Relaxed structures: P63/mmc C(0001) on C2/m MgV2O6(001)

12 cells of C(0001) on 4 of MgV2O6(001), with [11-20] along [110]; the film is strained by +1.8% and +0.4% in the plane and +0.3% along its normal. The learned potential PET-MAD placed the film on the substrate, for up to three pairs of terminations. DFT then relaxed up to 6 Å on each side of the interface, with the rest of the substrate held and the rest of the film rigid, and the same atoms of each slab alone.

The interface (C96Mg12O72V24), relaxed in r2SCAN+rVV10:
204
Lattice="-1.7344 4.6212 0 -12.1408 -4.6212 0 0 0 44.8" pbc="T T F"
O -10.405 -3.571 6.662
O -8.671 1.05 6.662
O -1.734 1.05 6.662
O -5.202 1.05 6.662
V -12.138 -3.336 7.309
V -10.403 1.285 7.309
V -6.934 1.285 7.309
V -3.466 1.285 7.309
O -12.136 -1.784 7.787
O -8.668 -1.784 7.787
O -5.199 -1.784 7.787
O -3.464 2.837 7.787
O -12.138 -4.252 8.709
O -10.403 0.369 8.709
O -6.934 0.369 8.709
O -3.466 0.369 8.709
Mg -12.144 -0.683 9.472
Mg -8.675 -0.683 9.472
Mg -5.207 -0.683 9.472
Mg -3.472 3.938 9.472
O -10.405 -1.818 10.176
O -6.936 -1.818 10.176
O -5.202 2.803 10.176
O -1.733 2.803 10.176
O -12.14 0.354 11.213
O -8.671 0.354 11.213
O -5.202 0.354 11.213
O -1.733 0.354 11.213
V -10.405 -2.647 11.62
V -8.67 1.974 11.62
V -5.202 1.974 11.62
V -1.733 1.974 11.62
O -12.141 -2.397 12.165
O -8.672 -2.397 12.165
O -6.938 2.224 12.165
O -3.469 2.224 12.165
O -10.406 -0.958 12.913
O -6.938 -0.958 12.913
O -3.469 -0.957 12.913
O -1.734 3.664 12.913
V -12.141 -0.694 13.447
V -8.672 -0.694 13.447
V -5.203 -0.694 13.447
V -3.469 3.927 13.447
O -10.406 -3.685 13.843
O -8.672 0.936 13.843
O -5.203 0.936 13.843
O -1.734 0.936 13.843
O -12.141 -1.525 14.904
O -8.672 -1.525 14.904
O -5.203 -1.525 14.904
O -3.469 3.097 14.904
Mg -10.406 -2.658 15.578
Mg -8.672 1.963 15.578
Mg -5.203 1.963 15.578
Mg -1.734 1.963 15.578
O -12.141 -3.792 16.252
O -10.406 0.829 16.252
O -6.938 0.829 16.252
O -3.469 0.829 16.252
O -10.406 -1.632 17.313
O -6.938 -1.632 17.313
O -5.203 2.989 17.313
O -1.734 2.989 17.313
V -10.406 -0.001 17.709
V -6.938 -0.001 17.709
V -3.469 -0.001 17.709
V -1.734 4.62 17.709
O -12.141 0.262 18.243
O -8.672 0.262 18.243
O -5.203 0.262 18.243
O -1.734 0.262 18.243
O -12.141 -2.92 18.991
O -8.672 -2.92 18.991
O -6.938 1.701 18.991
O -3.469 1.701 18.991
V -10.406 -2.668 19.538
V -8.672 1.953 19.538
V -5.203 1.953 19.538
V -1.734 1.953 19.538
O -10.406 -1.05 19.947
O -6.938 -1.049 19.946
O -3.468 -1.049 19.945
O -1.735 3.571 19.945
O -10.407 -3.502 20.984
O -8.672 1.118 20.982
O -5.203 1.118 20.982
O -1.734 1.119 20.982
Mg -10.405 -0.018 21.686
Mg -6.939 -0.018 21.686
Mg -3.468 -0.018 21.685
Mg -1.734 4.601 21.684
O -12.14 -1.088 22.427
O -8.672 -1.089 22.43
O -5.205 -1.087 22.426
O -3.468 3.533 22.428
O -12.143 -3.548 23.379
O -10.407 1.076 23.38
O -6.936 1.079 23.38
O -3.468 1.078 23.38
V -12.14 -1.986 23.838
V -8.672 -1.987 23.841
V -6.937 2.639 23.838
V -3.469 2.637 23.841
O -10.407 -1.736 24.47
O -6.937 -1.733 24.471
O -5.204 2.892 24.468
O -1.733 2.886 24.474
C -10.307 -3.618 27.483
C -8.957 -3.108 27.482
C -11.416 -2.719 27.494
C -6.255 -2.083 27.503
C -8.713 -1.694 27.489
C -4.91 -1.561 27.498
C -11.173 -1.307 27.498
C -7.364 -1.183 27.505
C -9.825 -0.796 27.491
C -2.214 -0.534 27.493
C -12.284 -0.409 27.493
C -4.669 -0.149 27.491
C -0.868 -0.016 27.494
C -7.122 0.227 27.497
C -3.322 0.366 27.484
C -9.58 0.615 27.488
C -5.777 0.751 27.495
C -8.231 1.127 27.489
C -0.627 1.396 27.497
C -3.08 1.777 27.492
C -5.536 2.161 27.496
C -1.735 2.295 27.507
C -4.189 2.676 27.496
C -1.495 3.706 27.502
C -11.617 -4.147 30.899
C -10.268 -3.636 30.896
C -7.569 -2.61 30.897
C -10.024 -2.225 30.898
C -6.221 -2.096 30.897
C -12.482 -1.834 30.9
C -8.676 -1.709 30.897
C -11.132 -1.325 30.896
C -3.521 -1.066 30.896
C -5.978 -0.684 30.898
C -2.173 -0.553 30.9
C -8.434 -0.298 30.896
C -4.631 -0.167 30.898
C -10.893 0.087 30.896
C -7.087 0.216 30.896
C -9.544 0.6 30.895
C -1.929 0.858 30.898
C -4.389 1.244 30.895
C -0.582 1.375 30.898
C -6.845 1.627 30.896
C -3.04 1.756 30.901
C -5.498 2.144 30.898
C -2.799 3.167 30.899
C -1.452 3.684 30.899
C -10.251 -3.613 34.272
C -8.903 -3.1 34.272
C -11.36 -2.715 34.272
C -6.204 -2.073 34.272
C -8.661 -1.687 34.272
C -4.856 -1.559 34.272
C -11.118 -1.302 34.272
C -7.313 -1.174 34.272
C -9.771 -0.789 34.272
C -2.157 -0.532 34.272
C -12.228 -0.404 34.272
C -4.614 -0.147 34.272
C -0.809 -0.019 34.272
C -7.071 0.238 34.272
C -3.267 0.366 34.272
C -9.528 0.623 34.272
C -5.724 0.751 34.272
C -8.181 1.137 34.272
C -0.567 1.393 34.272
C -3.024 1.778 34.272
C -5.481 2.163 34.272
C -1.677 2.292 34.272
C -4.134 2.677 34.272
C -1.434 3.704 34.272
C -11.586 -4.134 37.785
C -10.239 -3.62 37.785
C -7.539 -2.593 37.785
C -9.996 -2.208 37.785
C -6.192 -2.08 37.785
C -12.453 -1.823 37.785
C -8.649 -1.695 37.785
C -11.106 -1.31 37.785
C -3.492 -1.053 37.785
C -5.949 -0.668 37.785
C -2.145 -0.539 37.785
C -8.406 -0.283 37.785
C -4.602 -0.154 37.785
C -10.863 0.102 37.785
C -7.059 0.231 37.785
C -9.516 0.616 37.785
C -1.902 0.873 37.785
C -4.359 1.258 37.785
C -0.555 1.386 37.785
C -6.816 1.643 37.785
C -3.012 1.771 37.785
C -5.469 2.156 37.785
C -2.769 3.183 37.785
C -1.422 3.697 37.785

The strained slab of P63/mmc C(0001) alone (C96), relaxed in r2SCAN+rVV10:
96
Lattice="-1.7344 4.6212 0 -12.1408 -4.6212 0 0 0 24" pbc="T T F"
C -10.304 -3.603 6.743
C -8.956 -3.089 6.743
C -11.413 -2.704 6.743
C -6.256 -2.062 6.743
C -8.714 -1.677 6.743
C -4.909 -1.549 6.743
C -11.171 -1.292 6.743
C -7.367 -1.164 6.743
C -9.824 -0.779 6.743
C -2.209 -0.522 6.743
C -12.281 -0.394 6.743
C -4.666 -0.136 6.743
C -0.862 -0.009 6.743
C -7.124 0.248 6.743
C -3.319 0.377 6.743
C -9.581 0.633 6.743
C -5.777 0.761 6.743
C -8.233 1.147 6.743
C -0.62 1.403 6.743
C -3.076 1.789 6.743
C -5.534 2.174 6.743
C -1.73 2.302 6.743
C -4.186 2.687 6.743
C -1.487 3.714 6.743
C -11.591 -4.093 10.255
C -10.244 -3.579 10.255
C -7.545 -2.552 10.255
C -10.002 -2.167 10.255
C -6.197 -2.039 10.254
C -12.459 -1.782 10.254
C -8.655 -1.654 10.255
C -11.111 -1.269 10.254
C -3.498 -1.012 10.254
C -5.955 -0.627 10.255
C -2.151 -0.498 10.255
C -8.412 -0.242 10.255
C -4.608 -0.113 10.254
C -10.869 0.144 10.255
C -7.065 0.272 10.254
C -9.522 0.657 10.254
C -1.908 0.913 10.254
C -4.365 1.299 10.255
C -0.561 1.427 10.255
C -6.822 1.684 10.255
C -3.018 1.812 10.255
C -5.475 2.197 10.254
C -2.775 3.224 10.254
C -1.428 3.738 10.255
C -10.249 -3.579 13.744
C -8.902 -3.066 13.745
C -11.359 -2.681 13.745
C -6.202 -2.039 13.744
C -8.659 -1.654 13.744
C -4.855 -1.525 13.745
C -11.116 -1.269 13.744
C -7.312 -1.14 13.745
C -9.769 -0.755 13.745
C -2.155 -0.498 13.744
C -12.226 -0.37 13.745
C -4.612 -0.113 13.744
C -0.808 0.015 13.745
C -7.069 0.272 13.744
C -3.265 0.4 13.745
C -9.526 0.657 13.744
C -5.722 0.785 13.745
C -8.179 1.17 13.745
C -0.565 1.427 13.744
C -3.022 1.812 13.744
C -5.479 2.197 13.744
C -1.675 2.326 13.745
C -4.132 2.711 13.745
C -1.432 3.738 13.744
C -11.584 -4.1 17.257
C -10.237 -3.586 17.257
C -7.537 -2.559 17.257
C -9.994 -2.175 17.257
C -6.19 -2.046 17.257
C -12.451 -1.789 17.257
C -8.647 -1.661 17.257
C -11.104 -1.276 17.257
C -3.49 -1.019 17.257
C -5.947 -0.634 17.257
C -2.143 -0.506 17.257
C -8.405 -0.249 17.257
C -4.6 -0.121 17.257
C -10.862 0.136 17.257
C -7.057 0.265 17.257
C -9.514 0.65 17.257
C -1.901 0.906 17.257
C -4.358 1.291 17.257
C -0.553 1.42 17.257
C -6.815 1.676 17.257
C -3.01 1.805 17.257
C -5.468 2.19 17.257
C -2.768 3.217 17.257
C -1.421 3.73 17.257
